Relaxed surfaces of SmEuIr4 (F-43m)

Miller indices refer to the conventional cell with roughly a = 7.6 Å. A slab's termination, or an adsorbate's site, needn't be the most stable one. Unless it was free, the lattice is the bulk crystal's, which may come from another functional.

A (111) slab (2 Eu, 8 Ir and 2 Sm atoms, net moment 12.5 μB), relaxed in RPBE with the first 6 atoms held:
12
Lattice="5.4434 0 0 -2.7217 4.7141 0 0 0 23.7933" pbc="T T F"
Ir 0 3.143 6.629
Sm 0 0 7.013
Ir 2.722 0.012 8.712
Ir 1.371 2.351 8.712
Ir 4.072 2.351 8.712
Eu 0 0 10.369
Ir 2.722 1.571 10.946
Sm 0 3.143 11.422
Ir 1.34 0.774 13.114
Ir 4.103 0.774 13.114
Ir 2.722 3.167 13.114
Eu 0 3.143 14.763

A (111) slab (2 Eu, 8 Ir and 2 Sm atoms, net moment 12.5 μB), relaxed in RPBE with the first 6 atoms held:
12
Lattice="5.4434 0 0 -2.7217 4.7141 0 0 0 23.7933" pbc="T T F"
Eu 0 3.143 6.504
Ir 1.342 0.775 8.178
Ir 4.101 0.775 8.178
Ir 2.722 3.164 8.178
Sm 0 3.143 9.813
Ir 2.722 1.571 10.369
Eu 0 0 10.925
Ir 2.722 0.012 12.581
Ir 1.371 2.351 12.581
Ir 4.072 2.351 12.581
Sm 0 0 14.28
Ir 0 3.143 14.665

A (111) slab with H added as an adsorbate (6 Eu, 1 H, 24 Ir and 6 Sm atoms, net moment 37.5 μB), relaxed in RPBE with the first 18 atoms held:
37
Lattice="0 9.4283 0 -8.1651 4.7141 0 0 0 23.7933" pbc="T T F"
Eu -5.443 3.143 6.504
Eu 0 3.143 6.504
Eu -2.722 7.857 6.504
Ir -1.342 0.775 8.178
Ir -2.722 3.164 8.178
Ir -6.823 5.489 8.178
Ir -4.064 5.489 8.178
Ir -1.38 5.489 8.178
Ir -5.443 7.879 8.178
Ir 0 7.879 8.178
Ir -6.786 10.203 8.178
Ir -4.101 10.203 8.178
Sm -5.443 3.143 9.813
Sm 0 3.143 9.813
Sm -2.722 7.857 9.813
Ir -2.722 1.571 10.369
Ir -5.443 6.286 10.369
Ir 0 6.286 10.369
Eu -2.725 4.719 10.933
Eu -5.437 9.432 10.934
Eu -8.163 14.137 10.933
Ir -1.37 2.352 12.559
Ir -5.427 4.735 12.603
Ir -4.095 7.049 12.609
Ir -6.791 7.068 12.558
Ir -1.335 7.075 12.603
Ir -8.161 9.441 12.558
Ir -2.725 9.449 12.602
Ir -6.83 11.786 12.609
Ir -4.066 11.772 12.602
Sm -2.588 4.644 14.308
Sm -8.159 4.864 14.308
Sm -5.558 9.362 14.31
Ir -8.159 7.861 14.706
Ir -2.725 7.858 14.654
Ir -5.444 12.568 14.654
H -8.139 7.872 16.354

A (111) slab with O added as an adsorbate (6 Eu, 24 Ir, 1 O and 6 Sm atoms, net moment 37.5 μB), relaxed in RPBE with the first 18 atoms held:
37
Lattice="0 9.4283 0 -8.1651 4.7141 0 0 0 23.7933" pbc="T T F"
Eu -5.443 3.143 6.504
Eu 0 3.143 6.504
Eu -2.722 7.857 6.504
Ir -1.342 0.775 8.178
Ir -2.722 3.164 8.178
Ir -6.823 5.489 8.178
Ir -4.064 5.489 8.178
Ir -1.38 5.489 8.178
Ir -5.443 7.879 8.178
Ir 0 7.879 8.178
Ir -6.786 10.203 8.178
Ir -4.101 10.203 8.178
Sm -5.443 3.143 9.813
Sm 0 3.143 9.813
Sm -2.722 7.857 9.813
Ir -2.722 1.571 10.369
Ir -5.443 6.286 10.369
Ir 0 6.286 10.369
Eu -8.156 4.711 10.927
Eu -2.731 4.711 10.927
Eu -5.443 9.42 10.997
Ir -1.367 2.34 12.566
Ir -0.019 4.74 12.621
Ir -6.812 7.017 12.594
Ir -4.075 7.017 12.594
Ir -1.354 7.054 12.565
Ir -2.702 9.454 12.621
Ir -6.824 11.771 12.572
Ir -4.063 11.771 12.571
Ir -5.443 4.779 12.702
Sm -2.765 4.676 14.289
Sm -8.122 14.103 14.289
Sm -5.443 9.384 14.525
Ir -5.444 12.383 14.628
Ir -0.012 3.145 14.66
Ir -2.71 7.859 14.66
O -5.443 11.131 16.023

A (111) slab with O added as an adsorbate (6 Eu, 24 Ir, 1 O and 6 Sm atoms, net moment 37.9 μB), relaxed in RPBE with the first 18 atoms held:
37
Lattice="0 9.4283 0 -8.1651 4.7141 0 0 0 23.7933" pbc="T T F"
Eu -5.443 3.143 6.504
Eu 0 3.143 6.504
Eu -2.722 7.857 6.504
Ir -1.342 0.775 8.178
Ir -2.722 3.164 8.178
Ir -6.823 5.489 8.178
Ir -4.064 5.489 8.178
Ir -1.38 5.489 8.178
Ir -5.443 7.879 8.178
Ir 0 7.879 8.178
Ir -6.786 10.203 8.178
Ir -4.101 10.203 8.178
Sm -5.443 3.143 9.813
Sm 0 3.143 9.813
Sm -2.722 7.857 9.813
Ir -2.722 1.571 10.369
Ir -5.443 6.286 10.369
Ir 0 6.286 10.369
Eu -2.722 4.726 10.933
Eu -5.432 9.422 10.933
Eu -0.01 9.422 10.933
Ir -1.37 2.345 12.586
Ir -5.437 4.729 12.586
Ir -0.004 4.728 12.586
Ir -4.131 7.043 12.642
Ir -1.312 7.043 12.639
Ir -6.789 7.068 12.585
Ir -2.721 9.484 12.642
Ir -6.818 11.781 12.586
Ir -4.072 11.774 12.585
Sm -8.127 4.734 14.301
Sm -2.72 4.671 14.301
Sm -5.477 9.448 14.3
Ir -2.719 7.855 14.632
Ir -5.443 3.142 14.674
Ir -8.164 7.857 14.674
O -2.707 7.848 16.407

A (111) slab with H added as an adsorbate (2 Eu, 1 H, 8 Ir and 2 Sm atoms, net moment 13 μB), relaxed in RPBE with the first 7 atoms held:
13
Lattice="5.4434 0 0 -2.7217 4.7141 0 0 0 23.7933" pbc="T T F"
Eu 0 3.143 6.504
Ir 1.342 0.775 8.178
Ir 4.101 0.775 8.178
Ir 2.722 3.164 8.178
Sm 0 3.143 9.813
Ir 2.722 1.571 10.369
Eu 0 0 10.925
Ir 2.72 0.043 12.595
Ir 4.027 2.331 12.613
Ir 1.347 2.38 12.594
Sm -0.007 0.015 14.361
Ir -0.178 3.233 14.664
H -0.829 3.612 16.15

A (111) slab with OH added as an adsorbate (2 Eu, 1 H, 8 Ir, 1 O and 2 Sm atoms, net moment 12.9 μB), relaxed in RPBE with the first 7 atoms held:
14
Lattice="5.4434 0 0 -2.7217 4.7141 0 0 0 23.7933" pbc="T T F"
Eu 0 3.143 6.504
Ir 1.342 0.775 8.178
Ir 4.101 0.775 8.178
Ir 2.722 3.164 8.178
Sm 0 3.143 9.813
Ir 2.722 1.571 10.369
Eu 0 0 10.925
Ir 4.081 2.334 12.525
Ir 1.382 2.278 12.605
Ir 2.671 0.027 12.702
Sm 5.384 0.004 14.398
Ir 0.034 3.017 14.64
O -0.055 1.534 16.202
H 0.584 1.682 16.915

A (111) slab with S added as an adsorbate (6 Eu, 24 Ir, 1 S and 6 Sm atoms, net moment 39.5 μB), relaxed in RPBE with the first 18 atoms held:
37
Lattice="0 9.4283 0 -8.1651 4.7141 0 0 0 23.7933" pbc="T T F"
Ir -5.443 3.143 6.629
Ir 0 3.143 6.629
Ir -2.722 7.857 6.629
Sm 0 0 7.013
Sm -2.722 4.714 7.013
Sm -5.443 9.428 7.013
Ir -4.072 2.351 8.712
Ir -1.371 2.351 8.712
Ir -5.443 4.726 8.712
Ir 0 4.726 8.712
Ir -6.794 7.065 8.712
Ir -4.093 7.065 8.712
Ir -1.35 7.065 8.712
Ir -2.722 9.44 8.712
Ir -6.815 11.779 8.712
Eu 0 0 10.369
Eu -2.722 4.714 10.369
Eu -5.443 9.428 10.369
Ir -2.75 1.587 10.938
Ir -5.416 6.302 10.938
Ir 0 6.253 10.938
Sm 0 3.09 11.439
Sm -5.489 3.169 11.439
Sm -2.676 7.883 11.439
Ir -2.713 3.184 13.082
Ir -4.051 5.471 13.082
Ir -1.401 5.487 13.082
Ir -5.452 7.898 13.082
Ir -6.764 10.201 13.082
Ir -4.114 10.186 13.082
Ir -1.482 0.855 13.272
Ir -6.683 5.57 13.272
Ir 0 7.717 13.272
S 0 0 14.845
Eu -5.328 3.076 14.791
Eu 0 3.275 14.791
Eu -2.836 7.79 14.791

A (111) slab with S added as an adsorbate (6 Eu, 24 Ir, 1 S and 6 Sm atoms, net moment 37.5 μB), relaxed in RPBE with the first 18 atoms held:
37
Lattice="0 9.4283 0 -8.1651 4.7141 0 0 0 23.7933" pbc="T T F"
Eu -5.443 3.143 6.504
Eu 0 3.143 6.504
Eu -2.722 7.857 6.504
Ir -1.342 0.775 8.178
Ir -2.722 3.164 8.178
Ir -6.823 5.489 8.178
Ir -4.064 5.489 8.178
Ir -1.38 5.489 8.178
Ir -5.443 7.879 8.178
Ir 0 7.879 8.178
Ir -6.786 10.203 8.178
Ir -4.101 10.203 8.178
Sm -5.443 3.143 9.813
Sm 0 3.143 9.813
Sm -2.722 7.857 9.813
Ir -2.722 1.571 10.369
Ir -5.443 6.286 10.369
Ir 0 6.286 10.369
Eu -2.717 4.709 10.936
Eu -5.449 9.423 10.933
Eu 0 9.422 10.976
Ir -1.379 2.331 12.589
Ir -5.433 4.733 12.609
Ir -6.784 7.041 12.595
Ir -1.356 7.028 12.604
Ir -4.095 7.054 12.584
Ir -2.738 9.445 12.606
Ir -8.164 9.48 12.647
Ir -6.806 11.745 12.598
Ir -4.071 11.761 12.589
Sm -2.673 4.659 14.308
Sm -5.494 9.376 14.306
Sm -0.007 0.022 14.441
Ir 0 3.046 14.648
Ir -5.437 3.138 14.657
Ir -2.723 7.847 14.657
S -0.016 2.004 16.583

A (111) slab with CO added as an adsorbate (1 C, 6 Eu, 24 Ir, 1 O and 6 Sm atoms, net moment 37.5 μB), relaxed in RPBE with the first 18 atoms held:
38
Lattice="0 9.4283 0 -8.1651 4.7141 0 0 0 23.7933" pbc="T T F"
Eu -5.443 3.143 6.504
Eu 0 3.143 6.504
Eu -2.722 7.857 6.504
Ir -1.342 0.775 8.178
Ir -2.722 3.164 8.178
Ir -6.823 5.489 8.178
Ir -4.064 5.489 8.178
Ir -1.38 5.489 8.178
Ir -5.443 7.879 8.178
Ir 0 7.879 8.178
Ir -6.786 10.203 8.178
Ir -4.101 10.203 8.178
Sm -5.443 3.143 9.813
Sm 0 3.143 9.813
Sm -2.722 7.857 9.813
Ir -2.722 1.571 10.369
Ir -5.443 6.286 10.369
Ir 0 6.286 10.369
Eu -0.015 0.009 10.927
Eu -2.707 4.723 10.926
Eu -5.444 9.411 10.926
Ir -4.094 2.364 12.522
Ir -5.443 4.701 12.521
Ir -6.793 11.792 12.521
Ir -1.371 2.338 12.602
Ir -0.013 4.732 12.602
Ir -6.782 7.073 12.603
Ir -4.105 7.073 12.602
Ir -1.351 7.051 12.603
Ir -2.71 9.447 12.602
Sm -8.05 4.648 14.3
Sm -2.837 4.649 14.299
Sm -5.444 9.561 14.299
Ir 0 3.142 14.657
Ir -2.721 7.857 14.657
Ir -5.445 3.144 14.778
C -5.46 3.153 16.622
O -5.472 3.16 17.804

A (111) slab with O2H added as an adsorbate (6 Eu, 1 H, 24 Ir, 2 O and 6 Sm atoms, net moment 1.3 μB), relaxed in RPBE with the first 18 atoms held:
39
Lattice="0 9.4283 0 -8.1651 4.7141 0 0 0 23.7933" pbc="T T F"
Eu -5.443 3.143 6.504
Eu 0 3.143 6.504
Eu -2.722 7.857 6.504
Ir -1.342 0.775 8.178
Ir -2.722 3.164 8.178
Ir -6.823 5.489 8.178
Ir -4.064 5.489 8.178
Ir -1.38 5.489 8.178
Ir -5.443 7.879 8.178
Ir 0 7.879 8.178
Ir -6.786 10.203 8.178
Ir -4.101 10.203 8.178
Sm -5.443 3.143 9.813
Sm 0 3.143 9.813
Sm -2.722 7.857 9.813
Ir -2.722 1.571 10.369
Ir -5.443 6.286 10.369
Ir 0 6.286 10.369
Eu -2.711 4.712 10.926
Eu -5.44 9.422 10.939
Eu -8.153 4.71 11.057
Ir -4.073 2.364 12.541
Ir -1.384 7.026 12.54
Ir -1.402 2.324 12.622
Ir -5.365 4.743 12.634
Ir -6.757 7.094 12.559
Ir -2.705 9.474 12.643
Ir -6.796 11.714 12.643
Ir -4.096 7.009 12.672
Ir -8.153 9.501 12.688
Sm -2.65 4.696 14.284
Sm -5.403 9.362 14.294
Ir -8.15 7.669 14.612
Ir -2.661 7.926 14.654
Ir -5.439 12.56 14.668
Sm -8.103 14.048 14.761
O -8.027 6.528 16.081
O -1.424 8.26 16.305
H -1.837 8.716 17.058

A (111) slab with O2H added as an adsorbate (6 Eu, 1 H, 24 Ir, 2 O and 6 Sm atoms, net moment 37.2 μB), relaxed in RPBE with the first 18 atoms held:
39
Lattice="0 9.4283 0 -8.1651 4.7141 0 0 0 23.7933" pbc="T T F"
Ir -5.443 3.143 6.629
Ir 0 3.143 6.629
Ir -2.722 7.857 6.629
Sm 0 0 7.013
Sm -2.722 4.714 7.013
Sm -5.443 9.428 7.013
Ir -4.072 2.351 8.712
Ir -1.371 2.351 8.712
Ir -5.443 4.726 8.712
Ir 0 4.726 8.712
Ir -6.794 7.065 8.712
Ir -4.093 7.065 8.712
Ir -1.35 7.065 8.712
Ir -2.722 9.44 8.712
Ir -6.815 11.779 8.712
Eu 0 0 10.369
Eu -2.722 4.714 10.369
Eu -5.443 9.428 10.369
Ir -2.712 1.581 10.938
Ir -5.443 6.271 10.915
Ir -0.009 6.293 10.942
Sm -5.445 12.568 11.425
Sm -0.025 3.154 11.5
Sm -2.7 7.868 11.523
Ir -5.446 7.913 12.967
Ir -1.345 0.789 13.123
Ir -2.694 3.174 13.112
Ir -6.822 5.476 13.094
Ir -4.066 5.469 13.093
Ir -1.373 5.498 13.126
Ir -0.027 7.888 13.114
Ir -6.777 10.247 13.129
Ir -4.11 10.251 13.108
Eu -5.448 3.216 14.778
Eu -7.631 7.826 14.982
Eu -3.325 7.813 15.054
H -5.262 9.64 15.446
O -5.476 7.856 16.269
O -5.019 9.293 16.369

A (111) slab with O2H added as an adsorbate (6 Eu, 1 H, 24 Ir, 2 O and 6 Sm atoms, net moment 37.8 μB), relaxed in RPBE with the first 18 atoms held:
39
Lattice="0 9.4283 0 -8.1651 4.7141 0 0 0 23.7933" pbc="T T F"
Eu -5.443 3.143 6.504
Eu 0 3.143 6.504
Eu -2.722 7.857 6.504
Ir -1.342 0.775 8.178
Ir -2.722 3.164 8.178
Ir -6.823 5.489 8.178
Ir -4.064 5.489 8.178
Ir -1.38 5.489 8.178
Ir -5.443 7.879 8.178
Ir 0 7.879 8.178
Ir -6.786 10.203 8.178
Ir -4.101 10.203 8.178
Sm -5.443 3.143 9.813
Sm 0 3.143 9.813
Sm -2.722 7.857 9.813
Ir -2.722 1.571 10.369
Ir -5.443 6.286 10.369
Ir 0 6.286 10.369
Eu -5.448 9.418 10.935
Eu -8.16 4.732 10.964
Eu -2.733 4.729 11
Ir -8.157 9.448 12.547
Ir -2.734 9.43 12.528
Ir -1.4 2.356 12.604
Ir -5.476 4.747 12.588
Ir -1.313 7.09 12.609
Ir -6.837 11.799 12.593
Ir -4.051 11.761 12.629
Ir -6.734 7.059 12.709
Ir -4.145 7.098 12.713
Sm -5.467 9.414 14.293
Sm -0.04 0.055 14.42
Sm -2.746 4.78 14.513
Ir -0.152 3.264 14.627
Ir -2.608 7.902 14.658
Ir -5.43 12.544 14.651
O -1.214 3.935 16.019
O -1.384 8.671 16.202
H -1.251 8.087 16.965

A (111) slab (6 Eu, 24 Ir and 6 Sm atoms, net moment 37.1 μB), relaxed in RPBE with the first 18 atoms held:
36
Lattice="0 9.4283 0 -8.1651 4.7141 0 0 0 23.7933" pbc="T T F"
Ir -5.443 3.143 6.629
Ir 0 3.143 6.629
Ir -2.722 7.857 6.629
Sm 0 0 7.013
Sm -2.722 4.714 7.013
Sm -5.443 9.428 7.013
Ir -4.072 2.351 8.712
Ir -1.371 2.351 8.712
Ir -5.443 4.726 8.712
Ir 0 4.726 8.712
Ir -6.794 7.065 8.712
Ir -4.093 7.065 8.712
Ir -1.35 7.065 8.712
Ir -2.722 9.44 8.712
Ir -6.815 11.779 8.712
Eu 0 0 10.369
Eu -2.722 4.714 10.369
Eu -5.443 9.428 10.369
Ir -2.721 1.572 10.945
Ir -5.443 6.284 10.944
Ir -0.001 6.286 10.945
Sm 0 3.143 11.422
Sm -2.723 7.857 11.422
Sm -5.444 12.57 11.421
Ir -1.34 0.773 13.113
Ir -2.719 3.168 13.112
Ir -6.825 5.487 13.111
Ir -4.062 5.487 13.111
Ir -1.381 5.488 13.113
Ir -5.443 7.882 13.11
Ir -0.003 7.882 13.112
Ir -6.783 10.203 13.11
Ir -4.103 10.202 13.111
Eu -5.444 3.143 14.755
Eu -8.161 7.855 14.756
Eu -2.728 7.855 14.756

A (111) slab with OH added as an adsorbate (6 Eu, 1 H, 24 Ir, 1 O and 6 Sm atoms, net moment 37.4 μB), relaxed in RPBE with the first 18 atoms held:
38
Lattice="0 9.4283 0 -8.1651 4.7141 0 0 0 23.7933" pbc="T T F"
Eu -5.443 3.143 6.504
Eu 0 3.143 6.504
Eu -2.722 7.857 6.504
Ir -1.342 0.775 8.178
Ir -2.722 3.164 8.178
Ir -6.823 5.489 8.178
Ir -4.064 5.489 8.178
Ir -1.38 5.489 8.178
Ir -5.443 7.879 8.178
Ir 0 7.879 8.178
Ir -6.786 10.203 8.178
Ir -4.101 10.203 8.178
Sm -5.443 3.143 9.813
Sm 0 3.143 9.813
Sm -2.722 7.857 9.813
Ir -2.722 1.571 10.369
Ir -5.443 6.286 10.369
Ir 0 6.286 10.369
Eu -2.722 4.713 10.922
Eu -5.457 9.427 10.93
Eu -0.007 9.418 10.957
Ir -1.363 2.358 12.537
Ir -5.462 4.727 12.597
Ir -6.801 7.039 12.575
Ir -1.367 7.02 12.592
Ir -4.09 7.052 12.562
Ir -2.735 9.442 12.603
Ir -6.815 11.762 12.575
Ir -4.069 11.77 12.582
Ir -0.037 4.745 12.693
Sm -2.704 4.682 14.278
Sm -5.5 9.408 14.281
Sm -0.027 0.02 14.41
Ir -8.119 7.737 14.666
Ir -2.759 7.851 14.658
Ir -5.423 12.556 14.658
O -0.026 1.567 16.219
H -7.566 6.435 16.944

A (111) slab with N added as an adsorbate (2 Eu, 8 Ir, 1 N and 2 Sm atoms, net moment 13.3 μB), relaxed in RPBE with the first 7 atoms held:
13
Lattice="5.4434 0 0 -2.7217 4.7141 0 0 0 23.7933" pbc="T T F"
Ir 0 3.143 6.629
Sm 0 0 7.013
Ir 2.722 0.012 8.712
Ir 1.371 2.351 8.712
Ir 4.072 2.351 8.712
Eu 0 0 10.369
Ir 2.722 1.571 10.925
Sm 0 3.143 11.464
Ir 1.418 0.817 13.227
Ir 4.027 0.817 13.226
Ir 2.724 3.077 13.227
N 0 0 14.375
Eu 0.005 3.139 14.872

A (111) slab with N added as an adsorbate (2 Eu, 8 Ir, 1 N and 2 Sm atoms, net moment 13.2 μB), relaxed in RPBE with the first 7 atoms held:
13
Lattice="5.4434 0 0 -2.7217 4.7141 0 0 0 23.7933" pbc="T T F"
Eu 0 3.143 6.504
Ir 1.342 0.775 8.178
Ir 4.101 0.775 8.178
Ir 2.722 3.164 8.178
Sm 0 3.143 9.813
Ir 2.722 1.571 10.369
Eu 0 0 10.925
Ir 2.719 0.054 12.642
Ir 1.383 2.333 12.556
Ir 4.058 2.334 12.552
Sm 2.719 4.628 14.49
Ir -0.001 2.949 14.62
N -0.011 1.942 16.032

A (111) slab with N added as an adsorbate (2 Eu, 8 Ir, 1 N and 2 Sm atoms, net moment 13.2 μB), relaxed in RPBE with the first 7 atoms held:
13
Lattice="5.4434 0 0 -2.7217 4.7141 0 0 0 23.7933" pbc="T T F"
Eu 0 3.143 6.504
Ir 1.342 0.775 8.178
Ir 4.101 0.775 8.178
Ir 2.722 3.164 8.178
Sm 0 3.143 9.813
Ir 2.722 1.571 10.369
Eu 0 0 10.925
Ir 2.722 0.041 12.593
Ir 1.395 2.337 12.59
Ir 4.048 2.337 12.593
Sm 0.001 0 14.351
Ir 0.001 3.142 14.649
N 0.007 3.139 16.351

A (111) slab with N added as an adsorbate (6 Eu, 24 Ir, 1 N and 6 Sm atoms, net moment 39 μB), relaxed in RPBE with the first 18 atoms held:
37
Lattice="0 9.4283 0 -8.1651 4.7141 0 0 0 23.7933" pbc="T T F"
Ir -5.443 3.143 6.629
Ir 0 3.143 6.629
Ir -2.722 7.857 6.629
Sm 0 0 7.013
Sm -2.722 4.714 7.013
Sm -5.443 9.428 7.013
Ir -4.072 2.351 8.712
Ir -1.371 2.351 8.712
Ir -5.443 4.726 8.712
Ir 0 4.726 8.712
Ir -6.794 7.065 8.712
Ir -4.093 7.065 8.712
Ir -1.35 7.065 8.712
Ir -2.722 9.44 8.712
Ir -6.815 11.779 8.712
Eu 0 0 10.369
Eu -2.722 4.714 10.369
Eu -5.443 9.428 10.369
Ir -5.48 6.307 10.931
Ir -8.128 11.021 10.931
Ir -2.722 10.957 10.931
Sm -5.416 3.159 11.433
Sm -0.028 3.159 11.433
Sm -2.722 7.825 11.433
Ir -1.32 0.792 13.1
Ir -6.819 5.461 13.1
Ir -5.417 7.889 13.099
Ir -0.026 7.889 13.1
Ir -6.79 10.175 13.1
Ir -4.123 10.22 13.1
Ir -2.722 3.051 13.235
Ir -4.163 5.546 13.236
Ir -1.281 5.546 13.235
N -2.722 4.714 14.308
Eu -8.044 7.786 14.787
Eu -2.722 7.995 14.787
Eu -5.564 12.5 14.787

A (111) slab with C added as an adsorbate (1 C, 6 Eu, 24 Ir and 6 Sm atoms, net moment 39.3 μB), relaxed in RPBE with the first 18 atoms held:
37
Lattice="0 9.4283 0 -8.1651 4.7141 0 0 0 23.7933" pbc="T T F"
Ir -5.443 3.143 6.629
Ir 0 3.143 6.629
Ir -2.722 7.857 6.629
Sm 0 0 7.013
Sm -2.722 4.714 7.013
Sm -5.443 9.428 7.013
Ir -4.072 2.351 8.712
Ir -1.371 2.351 8.712
Ir -5.443 4.726 8.712
Ir 0 4.726 8.712
Ir -6.794 7.065 8.712
Ir -4.093 7.065 8.712
Ir -1.35 7.065 8.712
Ir -2.722 9.44 8.712
Ir -6.815 11.779 8.712
Eu 0 0 10.369
Eu -2.722 4.714 10.369
Eu -5.443 9.428 10.369
Ir -5.489 6.312 10.93
Ir -2.722 10.947 10.93
Ir -8.12 11.027 10.93
Sm -5.413 3.16 11.436
Sm -0.031 3.16 11.435
Sm -2.722 7.822 11.435
Ir -1.321 0.771 13.098
Ir -6.837 5.472 13.099
Ir -5.436 7.898 13.098
Ir -0.008 7.898 13.099
Ir -6.772 10.186 13.098
Ir -4.122 10.199 13.098
Ir -2.722 3.012 13.261
Ir -4.196 5.565 13.261
Ir -1.247 5.565 13.262
C -2.722 4.714 14.211
Eu -8.074 7.803 14.792
Eu -2.722 7.961 14.792
Eu -5.534 12.517 14.792

A (111) slab with CH3 added as an adsorbate (1 C, 6 Eu, 3 H, 24 Ir and 6 Sm atoms, net moment 37.6 μB), relaxed in RPBE with the first 18 atoms held:
40
Lattice="0 9.4283 0 -8.1651 4.7141 0 0 0 23.7933" pbc="T T F"
Eu -5.443 3.143 6.504
Eu 0 3.143 6.504
Eu -2.722 7.857 6.504
Ir -1.342 0.775 8.178
Ir -2.722 3.164 8.178
Ir -6.823 5.489 8.178
Ir -4.064 5.489 8.178
Ir -1.38 5.489 8.178
Ir -5.443 7.879 8.178
Ir 0 7.879 8.178
Ir -6.786 10.203 8.178
Ir -4.101 10.203 8.178
Sm -5.443 3.143 9.813
Sm 0 3.143 9.813
Sm -2.722 7.857 9.813
Ir -2.722 1.571 10.369
Ir -5.443 6.286 10.369
Ir 0 6.286 10.369
Eu -0.001 0.001 10.938
Eu -2.722 4.71 10.922
Eu -5.445 9.424 10.922
Ir -1.383 2.347 12.596
Ir -5.44 4.723 12.596
Ir -0.002 4.719 12.583
Ir -1.347 7.05 12.595
Ir -6.785 7.054 12.6
Ir -4.098 7.054 12.586
Ir -2.73 9.437 12.594
Ir -6.82 11.767 12.592
Ir -4.068 11.766 12.59
Sm -0.005 0.018 14.318
Sm -2.659 4.681 14.27
Sm -5.52 9.395 14.27
Ir -0.002 3.021 14.704
Ir -2.728 7.849 14.659
Ir -5.439 12.561 14.659
C -0.038 2.42 16.715
H -0.18 1.335 16.918
H -7.268 7.411 17.236
H -0.867 2.916 17.254
